Relaxed structures: GaNi on amorphous ZrO2

The learned potential PET-MAD made the oxide and the electrode by melting and quenching. DFT then relaxed the atoms toward forces of 0.1 eV/Å.

A periodic stack of oxide and electrode (Ga41Ni40O84Zr42), relaxed in r2SCAN:
207
Lattice="10.5 0 0 0 10.5 0 0 0 25.6211" pbc="T T T"
Zr 3.01 2.543 0.15
O 6.274 5.385 0.089
Zr 0.649 5.938 0.304
Zr 8.955 9.341 0.665
O 7.614 7.65 0.789
Zr 9.608 2.36 0.868
Zr 6.359 1.06 1.073
O 0.035 4.234 1.14
O 10.305 7.728 1.182
O 10.309 0.386 1.309
O 3.106 0.463 1.272
O 4.832 2.738 1.271
O 4.633 8.137 1.331
O 7.566 2.832 1.429
O 7.29 9.877 1.843
Zr 6.306 4.445 1.874
O 4.408 5.583 1.884
O 2.177 2.681 2.09
O 1.668 6.047 2.201
O 2.132 8.758 2.231
Zr 1.49 0.187 2.508
Zr 6.647 7.976 2.462
Zr 3.42 7.187 2.794
O 7.192 5.952 2.913
O 9.957 2.544 2.992
O 5.539 0.951 3.053
Zr 0.909 4.085 3.197
Zr 0.358 7.607 3.191
Zr 3.943 2.429 3.317
O 8.499 8.072 3.516
O 5.537 3.807 3.712
O 10.122 5.711 3.665
O 0.196 9.627 3.771
O 5.09 7.671 3.923
O 2.516 0.94 4.109
O 8.237 0.706 4.178
O 2.778 4.031 4.196
O 2.073 7.361 4.428
Zr 8.425 6.218 4.673
Zr 6.262 0.646 4.959
Zr 9.168 2.425 4.98
O 8.191 4.227 4.964
Zr 9.135 9.585 5.145
O 0.475 3.412 5.158
O 4.589 1.989 5.292
O 9.983 7.67 5.547
Zr 6.031 3.991 5.64
O 7.157 9.252 5.585
O 6.623 6.162 5.749
O 4.712 9.886 5.684
O 7.105 2.224 5.967
Zr 5.445 7.92 5.992
Zr 3.081 0.567 6.055
Zr 2.389 3.982 6.237
O 9.71 0.754 6.307
Zr 1.724 7.552 6.4
O 4.337 4.404 6.539
O 3.685 7.437 6.651
O 1.857 9.605 6.8
O 1.445 5.63 6.875
O 2.251 2.139 7.03
Ga 9.967 0.878 8.17
Ga 5.086 0.643 8.477
Ga 9.969 3.538 8.545
Ni 0.737 5.437 8.641
Ni 3.046 1.77 8.774
Ga 6.091 7.28 8.832
Ga 2.147 9.931 8.819
Ga 8.614 8.507 9.182
Ga 8.667 5.792 9.387
Ni 6.371 9.497 9.5
Ga 4.923 3.395 9.552
Ga 0.537 7.641 9.567
Ga 2.159 3.829 9.916
Ni 10.483 9.973 9.893
Ni 6.322 5.266 10.086
Ga 7.582 3.221 10.206
Ga 3.994 5.866 10.233
Ni 9.621 2.01 10.258
Ni 2.744 8.162 10.285
Ga 8.185 0.231 10.505
Ni 5.978 1.364 10.511
Ga 1.459 1.236 10.628
Ni 10.261 4.435 10.755
Ga 4.147 10.113 10.826
Ni 1.677 5.919 10.942
Ni 5.056 7.896 10.991
Ni 3.635 2.131 11.166
Ga 7.265 7.252 11.409
Ni 9.258 8.763 11.669
Ga 9.896 6.5 11.907
Ni 6.741 9.534 11.939
Ni 7.919 5.01 11.961
Ga 1.165 9.07 12.004
Ni 1.439 3.069 12.15
Ni 10.319 0.651 12.312
Ni 7.589 1.688 12.311
Ga 5.768 3.358 12.345
Ni 5.441 5.795 12.36
Ga 9.49 3.148 12.536
Ni 3.31 4.639 12.471
Ga 3.037 7.1 12.473
Ni 5.114 0.791 12.693
Ni 2.382 0.552 12.937
Ga 4.907 8.909 13.326
Ga 1.071 5.098 13.4
Ga 3.579 2.486 13.613
Ga 8.377 8.22 13.782
Ni 0.295 7.599 13.9
Ga 7.187 0.105 13.972
Ni 7.649 3.616 14.027
Ni 9.179 5.628 14.149
Ni 2.59 8.863 14.092
Ga 0.964 2.067 14.228
Ni 9.073 1.573 14.279
Ga 6.847 6.041 14.26
Ni 4.3 6.757 14.381
Ni 4.947 4.411 14.498
Ga 0.438 9.998 14.51
Ni 4.115 0.196 14.804
Ni 5.876 2.027 14.769
Ga 2.956 5.215 15.613
Ni 0.564 5.617 15.69
Ni 8.757 9.655 15.734
Ga 9.554 3.712 15.799
Ga 1.837 7.543 15.914
Ga 4.546 8.421 16.031
Ni 1.463 3.401 16.13
Ga 6.664 4.044 16.132
Ga 9.525 7.364 16.082
Ni 6.286 10.214 16.075
Ni 10.328 1.319 16.236
Ga 3.917 2.879 16.185
Ga 7.96 1.375 16.418
Ni 5.686 6.249 16.366
Ni 2.487 9.702 16.465
Ni 8.202 5.621 16.925
Ga 7.099 8.123 16.966
Ga 1.993 1.369 17.076
Ni 5.904 2.114 17.194
Ga 0.194 9.631 17.2
Ga 4.405 0.289 17.299
O 6.158 3.078 18.742
O 8.137 5.199 18.944
O 4.289 5.357 18.856
O 4.987 0.029 19.14
O 6.802 8.174 19.069
Zr 6.249 6.213 19.191
Zr 10.197 5.327 19.441
O 0.85 7.003 19.456
O 2.95 2.053 19.559
O 9.888 3.183 19.629
O 7.673 1.156 19.704
Zr 4.466 3.427 19.714
O 1.625 4.545 19.8
Zr 7.812 3.13 19.967
Zr 0.433 8.967 20.016
Zr 2.892 6.346 20.118
O 1.044 0.415 20.176
O 2.582 8.649 20.219
Zr 6.769 10.021 20.157
Zr 3.292 0.005 20.3
Zr 1.143 2.558 20.422
O 8.899 9.199 20.439
O 6.286 4.578 20.708
O 4.873 7.033 20.661
O 3.679 4.448 21.337
O 9.714 5.493 21.332
O 5.209 2.272 21.424
O 5.028 9.858 21.606
O 8.278 3.067 22.004
O 2.792 0.877 22.085
O 2.585 6.619 22.101
O 0.307 8.559 22.115
O 7.357 0.145 22.291
O 1.093 3.142 22.382
Zr 5.032 7.885 22.483
O 7.115 7.907 22.543
Zr 8.814 9.21 22.47
Zr 5.69 4.056 22.633
O 9.857 0.5 23.069
Zr 4.738 1.067 23.095
Zr 2.564 4.598 23.074
Zr 9.366 4.689 23.156
O 7.363 5.205 23.242
O 3.479 8.856 23.426
Zr 8.156 1.665 23.494
O 4.538 5.576 23.467
Zr 1.672 7.868 23.453
Zr 1.3 0.889 23.602
O 3.835 3.042 23.659
O 6.25 2.349 23.845
O 0.911 5.774 23.791
O 8.84 8.608 24.434
O 3.233 0.86 24.513
O 9.243 3.095 24.495
Zr 7.434 6.879 24.526
O 5.449 7.636 24.534
O 1.366 9.611 24.592
O 9.249 5.916 24.849
O 5.382 0.043 25.229
O 1.073 2.097 25.191
O 2.712 4.634 25.314
O 2.529 7.313 25.349
O 8.202 0.813 25.498
Zr 4.343 6.157 25.512
Zr 3.527 9.45 25.58

A periodic stack of oxide and electrode (Ga41Ni40O84Zr42), relaxed in r2SCAN:
207
Lattice="10.5 0 0 0 10.5 0 0 0 25.9416" pbc="T T T"
Zr 1.797 3.312 0.058
Zr 6.424 5.675 0.085
O 2.812 1.359 0.273
O 0.328 4.711 0.439
Zr 9.09 3.393 0.452
O 0.132 2.255 1.133
O 2.611 6.524 1.051
O 10.386 7.27 1.131
Zr 8.969 8.864 1.265
O 7.646 2.364 1.425
O 8.086 5.05 1.359
Zr 1.867 8.527 1.542
O 0.295 9.836 1.548
O 5.518 1.235 1.657
O 3.115 3.561 1.713
O 5.453 5.395 1.847
Zr 3.616 1.562 2.18
O 3.297 9.789 2.27
O 8.456 10.482 2.385
Zr 3.392 5.456 2.639
Zr 10.281 0.995 2.755
O 8.559 7.783 2.991
Zr 7.056 4.825 3.137
Zr 10.286 6.333 3.064
O 1.795 1.532 3.197
Zr 6.954 1.228 3.257
O 1.282 7.814 3.359
O 6.038 3.178 3.575
O 1.452 5.09 3.624
O 3.978 7.227 3.64
O 6.301 9.712 3.611
O 8.832 2.072 3.756
O 8.951 4.984 4.016
Zr 4.362 9.274 4.042
O 4.232 1.032 4.158
O 6.626 6.33 4.361
O 3.897 4.581 4.486
O 0.1 0.336 4.715
Zr 7.434 8.35 4.762
O 10.195 6.925 4.992
Zr 1.994 1.075 5.113
O 2.681 9.572 5.271
O 6.805 1.578 5.385
Zr 5.157 2.834 5.439
Zr 1.895 4.295 5.537
Zr 1.452 7.89 5.503
O 0.621 2.676 5.56
Zr 4.806 6.296 5.559
O 5.45 8.277 5.561
Zr 9.052 1.608 5.78
O 8.321 9.854 5.755
O 3.127 2.602 5.949
Zr 9.026 5.523 6.043
O 2.711 6.419 6.009
O 5.886 4.583 6.104
O 8.531 3.51 6.536
O 8.213 7.339 6.57
O 0.383 5.137 6.725
O 0.463 8.649 7.021
O 9.498 0.737 7.58
Zr 9.171 9.135 7.556
Ni 5.272 4.612 7.889
Ga 7.667 3.649 8.247
Ga 5.568 6.947 8.54
Ga 0.671 4.842 8.641
Ga 3.103 3.93 8.887
Ga 9.754 1.643 9.274
Ga 4.423 9.395 9.388
Ga 2.424 6.575 9.585
Ga 8.42 6.816 9.616
Ni 6.876 5.14 9.822
Ni 1.222 2.799 9.903
Ga 5.387 3.18 9.886
Ni 9.357 4.152 9.926
Ni 6.691 8.449 9.907
Ga 2.825 0.932 10.025
Ni 4.455 5.528 10.049
Ni 0.141 6.646 10.149
Ni 7.614 2.4 10.213
Ni 9.305 8.937 10.22
Ga 7.558 0.072 10.37
Ni 5.266 0.929 10.438
Ga 1.276 8.724 10.675
Ni 0.531 0.456 10.913
Ni 3.62 7.877 11.086
Ni 3.428 3.3 11.315
Ga 0.662 4.664 11.445
Ga 6.147 6.779 11.647
Ga 7.924 4.379 11.818
Ga 5.406 9.408 11.834
Ga 9.302 2.011 11.926
Ni 5.61 4.493 11.938
Ga 1.667 2.014 12.211
Ga 3.477 5.616 12.23
Ga 9.57 7.11 12.349
Ni 6.646 2.121 12.433
Ni 1.461 6.773 12.39
Ni 7.605 8.627 12.364
Ni 2.66 9.917 12.377
Ga 9.598 9.816 12.483
Ga 4.39 1.163 12.636
Ni 1.758 4.233 13.453
Ga 3.866 8.081 13.491
Ni 7.761 6.114 13.569
Ga 7.2 0.189 13.714
Ga 4.438 3.586 13.713
Ni 0.72 0.319 13.764
Ga 9.522 4.441 13.768
Ni 5.233 5.985 14.039
Ga 1.16 8.485 13.954
Ni 6.864 3.921 14.061
Ni 2.797 1.853 14.278
Ni 8.633 2.082 14.255
Ga 0.517 2.51 14.636
Ni 2.805 6.313 14.613
Ga 6.905 8.08 14.57
Ni 0.381 6.207 14.654
Ni 3.884 10.19 14.709
Ni 5.537 1.697 14.832
Ga 9.523 0.009 15.633
Ga 2.663 4.104 15.618
Ni 4.824 8 15.673
Ga 8.943 6.932 15.772
Ga 1.815 0.147 15.95
Ni 6.694 5.924 15.86
Ni 5.21 3.973 15.956
Ga 5.943 10.071 16.08
Ga 7.715 3.718 16.231
Ni 0.23 8.5 16.157
Ni 7.582 1.21 16.445
Ga 10.245 4.631 16.388
Ga 2.573 8.095 16.424
Ni 3.563 1.969 16.549
Ni 9.745 2.378 16.567
Ni 8.084 8.916 16.732
Ga 4.351 5.995 16.783
Ni 1.618 5.989 16.868
Ni 3.832 10.035 17.082
Ga 5.709 2.183 17.419
Ga 1.412 2.431 17.48
Ni 3.209 4.097 17.871
Ga 8.926 1.371 18.411
O 0.481 5.426 18.621
O 7.621 8.691 18.622
O 4.145 10.03 18.892
O 5.671 2.739 19.291
Zr 9.478 8.343 19.305
Zr 2.174 6.327 19.395
O 1.076 8.267 19.426
Zr 5.901 9.21 19.538
O 8.695 3.007 19.63
O 9.415 0.032 19.684
O 3.147 4.567 19.795
O 8.852 6.404 20.042
Zr 3.744 2.706 20.061
Zr 9.951 4.62 20.149
Zr 2.563 9.556 20.128
O 2.394 1.191 20.418
O 3.427 7.613 20.379
O 6.782 0.172 20.648
Zr 6.98 3.15 20.809
O 6.172 7.613 20.757
O 1.024 5.968 21.295
O 4.438 9.678 21.294
O 9.327 8.598 21.416
Zr 8.691 0.02 21.63
O 0.411 3.397 21.607
O 5.196 2.316 21.729
O 8.541 4.433 21.784
O 6.101 4.735 21.812
O 1.346 9.761 21.816
Zr 7.718 6.399 21.854
O 7.736 1.95 22.247
O 3.001 3.162 22.176
Zr 4.555 7.671 22.176
Zr 1.581 1.338 22.32
Zr 5.598 0.412 22.487
O 10.074 1.066 22.685
Zr 1.73 4.618 22.736
Zr 0.575 7.926 22.753
O 3.821 5.715 22.887
O 9.252 6.672 23.11
O 7.309 9.904 23.127
Zr 9.273 2.987 23.224
Zr 4.814 3.899 23.233
O 6.413 7.121 23.224
O 2.662 7.861 23.176
O 3.081 0.718 23.417
O 4.89 9.201 23.633
O 0.849 3.017 24.054
O 1.143 6.053 24.111
O 5.472 1.424 24.364
O 10.48 8.332 24.54
O 8.926 4.567 24.634
Zr 6.658 8.634 24.664
O 5.991 4.218 24.812
O 3.071 4.36 24.768
O 8.449 2.096 24.916
Zr 3.093 6.71 24.893
Zr 3.761 10.378 25.098
Zr 9.875 6.36 25.157
O 5.051 7.008 25.405
O 2.72 8.724 25.617
O 8.017 9.904 25.736
O 7.875 7.256 25.782
Zr 6.836 1.089 25.891
O 5.554 9.829 25.927

A periodic stack of oxide and electrode (Ga41Ni40O84Zr42), relaxed in r2SCAN:
207
Lattice="10.5 0 0 0 10.5 0 0 0 25.2807" pbc="T T T"
Zr 4.35 0.593 0.016
O 2.761 2.141 0.141
Zr 7.344 9.448 0.129
O 5.345 5.422 0.223
Zr 7.419 2.17 0.304
O 9.358 3.153 0.252
Zr 3.675 4.119 0.3
O 5.309 2.505 0.496
O 1.398 8.162 0.505
O 0.627 0.738 0.787
O 9.348 8.77 0.865
O 8.46 0.554 1.015
O 2.608 5.724 1.105
O 7.665 5.973 1.139
O 5.978 0.149 1.233
O 3.077 10.198 1.224
O 10.433 5.795 1.595
O 1.111 3.314 1.721
Zr 5.702 6.677 1.781
O 4.322 8.082 1.962
O 6.988 8.323 2.016
Zr 2.193 1.518 2.188
O 7.422 3.035 2.172
Zr 9.524 3.754 2.271
Zr 2.285 8.519 2.325
O 3.768 3.768 2.404
Zr 8.917 7.12 2.412
Zr 9.781 10.394 2.448
O 4.156 1.206 2.811
Zr 5.582 2.61 3.037
Zr 2.017 4.885 2.966
Zr 5.223 9.814 3.01
O 1.333 10.351 3.082
O 9.863 1.893 3.199
O 10.415 8.377 3.186
O 8.546 5.203 3.323
O 5.699 6.057 3.632
O 2.149 6.863 3.603
O 6.389 0.843 3.888
O 3.481 9.382 3.957
O 0.233 4.276 4.07
O 2.041 2.083 4.24
O 8.763 10.051 4.18
O 8.421 7.306 4.543
O 6.034 8.909 4.813
O 5.415 3.223 4.902
O 2.76 4.808 4.921
Zr 2.281 0.015 5.145
Zr 0.057 2.373 5.178
Zr 9.127 5.365 5.213
Zr 9.985 8.639 5.342
Zr 6.048 6.924 5.35
Zr 7.277 10.351 5.485
O 0.282 0.41 5.63
Zr 2.32 6.712 5.673
O 8.807 3.349 5.778
O 0.105 6.588 5.838
O 1.576 8.655 5.754
Zr 3.388 3.049 5.883
O 4.239 6.961 6.079
O 3.567 1.063 6.183
O 7.216 5.419 6.175
O 1.414 3.055 6.584
O 6.919 1.4 6.733
Zr 6.674 3.458 6.674
O 8.505 9.138 6.666
O 4.699 3.779 7.223
Ga 1.064 3.318 8.473
Ga 6.75 1.218 8.7
Ga 8.09 8.515 8.744
Ga 4.382 9.522 8.743
Ga 1.006 7.022 8.868
Ni 5.928 7.589 8.995
Ga 2.442 0.82 9.058
Ga 9.176 2.962 9.08
Ga 4.514 3.691 9.191
Ni 2.414 5.144 9.356
Ga 7.342 5.684 9.49
Ga 3.538 7.221 9.511
Ni 6.877 3.342 9.666
Ga 10.476 0.208 9.754
Ni 4.61 1.369 9.795
Ni 2.01 9.116 9.923
Ni 6.342 9.88 10.029
Ni 10.085 8.419 10.122
Ni 2.58 2.818 10.304
Ni 8.404 1.097 10.437
Ni 5.103 5.644 10.366
Ga 0.67 4.544 10.951
Ni 8.815 4.246 11.114
Ga 9.293 6.53 11.193
Ni 1.457 6.807 11.18
Ga 3.84 9.969 11.279
Ga 5.489 7.772 11.371
Ga 8.154 9.289 11.37
Ni 1.738 0.785 11.453
Ga 6.194 1.518 11.48
Ga 3.195 4.913 11.645
Ga 10.279 2.267 11.69
Ga 6.598 4.47 11.93
Ga 1.004 8.93 12.164
Ni 3.897 1.63 12.283
Ni 9.877 0.075 12.411
Ni 8.028 2.419 12.552
Ni 5.991 9.765 12.577
Ni 1.95 3.035 12.683
Ni 5.03 5.878 13.046
Ga 2.902 7.186 12.986
Ni 9.275 8.136 13.169
Ni 8.321 5.755 13.307
Ni 9.98 3.987 13.444
Ga 0.366 6.194 13.393
Ga 4.355 3.58 13.568
Ga 6.884 7.616 13.602
Ga 7.977 0.167 13.855
Ga 1.406 0.793 13.853
Ni 5.911 1.595 13.898
Ga 4.126 10.443 13.985
Ni 4.638 8.171 14.062
Ni 9.721 1.74 14.3
Ni 2.514 5.169 14.347
Ni 2.173 9.073 14.278
Ga 7.69 3.698 14.422
Ni 10.117 9.803 14.795
Ga 1.215 3.206 14.914
Ni 3.305 1.939 14.963
Ni 6.308 9.764 15.23
Ni 0.382 7.499 15.403
Ni 6.872 5.804 15.464
Ni 5.611 3.326 15.59
Ga 4.562 5.405 15.603
Ga 9.266 5.585 15.675
Ga 8.388 7.981 15.65
Ni 7.612 1.682 15.847
Ga 2.841 7.364 15.836
Ni 9.628 3.27 16.209
Ni 3.982 9.452 16.218
Ga 5.163 1.147 16.333
Ga 5.648 7.706 16.268
Ga 1.139 5.351 16.446
Ga 1.374 9.746 16.367
Ni 9.87 0.892 16.742
Ni 3.043 3.678 16.666
Ga 7.45 3.86 17.037
Ga 7.76 10.206 17.136
Ni 2.823 0.882 17.249
Ni 9.804 8.989 17.266
Ga 1.026 2.433 17.362
O 1.435 5.991 18.285
O 3.776 4.451 18.467
O 4.983 1.415 18.736
O 2.528 10.15 18.748
O 6.823 4.016 18.829
O 6.711 9.633 18.828
Zr 4.612 9.892 18.859
O 10.147 8.266 19.043
Zr 3.309 6.326 19.081
Zr 0.619 10.236 19.287
Zr 4.937 3.206 19.51
O 4.614 7.837 19.545
O 9.586 4.632 19.733
Zr 8.166 8.606 19.744
O 7.047 6.691 19.766
Zr 0.283 6.412 19.856
O 1.171 1.558 20.25
Zr 7.721 4.906 20.429
O 1.992 7.271 20.513
O 9.149 10.209 20.674
Zr 0.179 3.156 20.794
O 4.103 5.577 20.944
O 1.25 4.846 21.009
O 4.101 10.364 20.967
O 9.238 7.034 21.086
O 3.771 2.761 21.212
O 6.198 3.751 21.173
O 1.413 9.746 21.181
Zr 5.552 6.992 21.261
O 6.605 1.07 21.64
O 6.964 8.687 21.637
O 8.998 2.689 21.679
Zr 2.53 0.933 21.808
Zr 8.547 0.776 22.29
Zr 2.702 4.515 22.426
O 7.109 5.955 22.368
O 4.334 8.149 22.358
Zr 2.252 8.241 22.358
Zr 5.483 9.967 22.465
O 1.476 2.706 22.589
Zr 5.657 2.674 22.739
Zr 8.764 7.564 22.963
O 4.309 1.128 23.234
O 2.348 6.379 23.282
O 0.36 7.954 23.419
O 2.154 10.047 23.546
O 10.239 1.065 23.63
O 4.279 3.988 23.578
O 8.829 9.523 23.633
O 7.068 0.834 24.026
O 7.087 3.532 23.976
O 9.378 5.956 24.128
O 7.22 7.598 24.38
O 5.334 9.479 24.42
O 1.656 4.349 24.454
Zr 7.289 5.5 24.523
Zr 0.264 9.725 24.593
Zr 0.696 2.499 24.778
Zr 0.913 6.305 24.989

A periodic stack of oxide and electrode (Ga41Ni40O84Zr42), relaxed in r2SCAN:
207
Lattice="10.5 0 0 0 10.5 0 0 0 26.212" pbc="T T T"
O 6.034 3.939 0.025
Zr 0.327 7.361 0.009
Zr 7.61 5.416 0.145
Zr 6.665 1.94 0.244
O 8.508 3.252 0.248
O 8.06 0.188 0.297
Zr 3.977 6.586 0.339
Zr 3.924 10.071 0.426
O 2.12 6.13 0.753
O 10.303 1.538 1.117
O 8.187 7.443 1.226
O 0.182 4.098 1.344
O 10.438 9.305 1.411
O 5.032 1.26 1.47
O 3.406 8.385 1.484
O 2.551 0.627 1.565
O 5.766 9.212 1.777
O 2.869 3.83 1.869
O 0.141 6.779 2.024
O 7.749 4.828 2.116
O 5.07 6.335 2.091
O 7.377 1.954 2.274
Zr 9.08 3.116 2.326
Zr 1.448 5.155 2.533
Zr 0.76 0.397 2.585
Zr 3.6 2.252 2.696
Zr 6.51 0.228 3.01
Zr 9.271 7.944 2.974
Zr 4.438 8.034 3.246
O 8.301 9.782 3.253
Zr 6.311 5.316 3.457
O 9.929 1.66 3.7
O 5.027 3.697 3.667
O 2.622 6.749 3.72
O 10.153 4.235 3.823
O 2.003 1.644 3.875
O 4.906 1.128 4.1
O 7.74 6.855 4.056
O 0.264 9.465 4.097
O 2.139 4.28 4.421
O 5.785 9.181 4.4
O 3.165 9.198 4.598
O 7.491 4.116 4.734
O 5.146 6.625 4.75
O 10.302 6.901 4.689
O 7.333 1.134 4.994
Zr 1.556 7.914 5.004
Zr 9.085 0.142 5.097
Zr 0.714 2.867 5.077
Zr 5.953 2.688 5.277
Zr 9.031 5.382 5.405
Zr 3.43 5.372 5.491
Zr 4.502 10.306 5.771
Zr 6.879 7.843 5.877
O 8.426 9.017 5.977
O 10.464 1.188 6.202
O 5.086 4.378 6.191
O 2.411 6.816 6.391
O 10.159 4.107 6.494
O 4.786 1.628 6.569
O 7.827 6.299 6.694
O 5.636 9.119 6.976
Ga 2.529 3.465 7.691
Ga 0.548 0.548 7.95
Ga 5.272 4.033 8.045
Ni 3.74 1.199 8.177
Ga 10.461 3.796 8.469
Ga 7.434 3.105 8.722
Ga 5.233 9.847 8.798
Ni 1.493 2.198 9.346
Ga 7.845 5.849 9.41
Ga 2.44 10.173 9.382
Ni 3.771 3.644 9.675
Ni 0.081 9.436 9.758
Ga 0.64 7.06 9.925
Ni 6.439 7.763 9.98
Ga 4.103 7.998 10.005
Ga 5.102 1.738 10.137
Ga 8.203 9.713 10.082
Ni 8.961 3.884 10.19
Ga 5.254 5.62 10.25
Ga 9.845 1.401 10.254
Ni 1.329 4.666 10.336
Ni 7.509 1.521 10.544
Ni 8.917 7.564 10.752
Ni 6.035 10.129 11.055
Ni 2.199 8.646 11.193
Ni 6.201 3.599 11.293
Ni 1.28 0.51 11.417
Ga 2.517 2.622 11.437
Ga 2.543 6.337 11.617
Ni 7.733 5.649 11.841
Ni 3.89 4.465 11.898
Ga 10.138 5.375 11.879
Ni 0.186 2.847 11.996
Ga 0.006 8.864 12.148
Ga 3.654 10.306 12.056
Ni 4.547 7.668 12.297
Ga 6.99 8.035 12.262
Ga 8.31 3.278 12.354
Ni 4.704 1.906 12.553
Ga 7.018 1.035 12.889
Ga 5.683 5.369 13.038
Ni 1.679 4.663 13.126
Ga 10.276 0.819 13.304
Ni 9.085 7.227 13.262
Ni 5.62 9.682 13.491
Ni 2.16 1.862 13.63
Ni 1.53 7.472 13.551
Ni 1.823 9.929 13.638
Ni 6.379 3.192 13.96
Ni 3.596 6.024 14.043
Ga 3.821 3.637 14.125
Ga 0.301 3.249 14.448
Ga 7.912 5.314 14.38
Ni 5.846 7.319 14.368
Ga 3.576 8.447 14.388
Ni 8.696 2.22 14.453
Ni 9.993 9.129 14.52
Ga 4.01 0.663 14.719
Ga 0.179 5.942 14.666
Ga 7.608 8.911 14.805
Ni 6.662 0.852 15.258
Ni 0.752 0.833 15.545
Ni 5.761 5.103 15.611
Ni 8.862 7.038 15.733
Ni 2.146 6.797 15.834
Ga 1.392 9.031 15.901
Ni 5.272 9.292 15.906
Ga 8.979 0.263 15.96
Ni 4.878 2.714 16.016
Ni 9.428 4.429 16.144
Ga 2.464 2.395 16.225
Ga 7.235 3.208 16.217
Ni 3.379 4.677 16.287
Ga 4.404 6.91 16.453
Ni 6.669 7.454 16.641
Ga 1.131 4.867 16.903
Ga 10.036 2.352 17.002
Ga 5.211 0.758 17.197
Ga 7.729 5.568 17.31
Ga 7.166 9.453 17.604
Ni 7.628 1.331 17.672
O 7.3 2.224 19.479
O 7.677 5.586 19.562
O 5.405 7.286 19.619
O 0.47 9.965 19.709
O 0.745 3.014 19.778
O 2.946 1.246 20.049
O 0.203 6.603 20.023
Zr 7.554 0.27 20.19
O 5.659 10.216 20.206
O 4.898 4.266 20.313
O 2.915 8.171 20.33
Zr 6.945 3.883 20.43
Zr 7.175 7.25 20.518
Zr 0.814 1.215 20.65
Zr 0.312 4.756 20.686
Zr 4.053 6.414 20.723
Zr 0.878 8.377 20.719
O 8.341 8.945 20.89
Zr 3.829 10.072 20.918
Zr 3.447 2.985 21.062
O 2.446 4.919 21.06
O 9.337 1.214 21.232
O 8.904 4.152 21.535
O 5.751 6.451 21.957
O 1.992 10.001 22.04
O 1.696 2.357 22.212
O 4.231 1.309 22.287
O 6.609 3.225 22.313
O 7.149 0.357 22.351
O 8.263 6.966 22.442
O 0.468 5.337 22.659
O 3.308 7.006 22.681
O 0.157 8.455 22.652
O 4.582 9.184 22.742
Zr 8.417 2.06 22.882
O 3.778 3.774 22.982
Zr 8.713 9.074 23.007
Zr 9.03 5.372 23.364
Zr 2.339 5.32 23.476
Zr 5.516 0.367 23.665
Zr 5.314 7.37 23.777
Zr 2.279 8.778 23.771
O 9.274 0.36 23.892
Zr 2.637 1.987 24.018
O 9.504 3.339 23.995
O 6.825 8.816 24.028
Zr 5.563 3.807 24.136
O 7.203 5.108 24.269
O 6.961 1.964 24.42
O 3.222 0.052 24.639
O 1.562 6.875 24.587
O 4.319 5.592 24.673
O 1.838 3.825 24.83
O 4.553 2.167 24.874
O 0.909 1.452 25.048
O 3.934 8.189 25.18
O 9.148 8.552 25.196
O 9.538 5.769 25.434
O 1.157 9.172 25.427
Zr 0.075 3.194 25.739
O 5.715 10.388 25.659
O 6.182 6.987 25.807
Zr 10.059 10.484 25.808
Zr 7.242 8.828 26.194
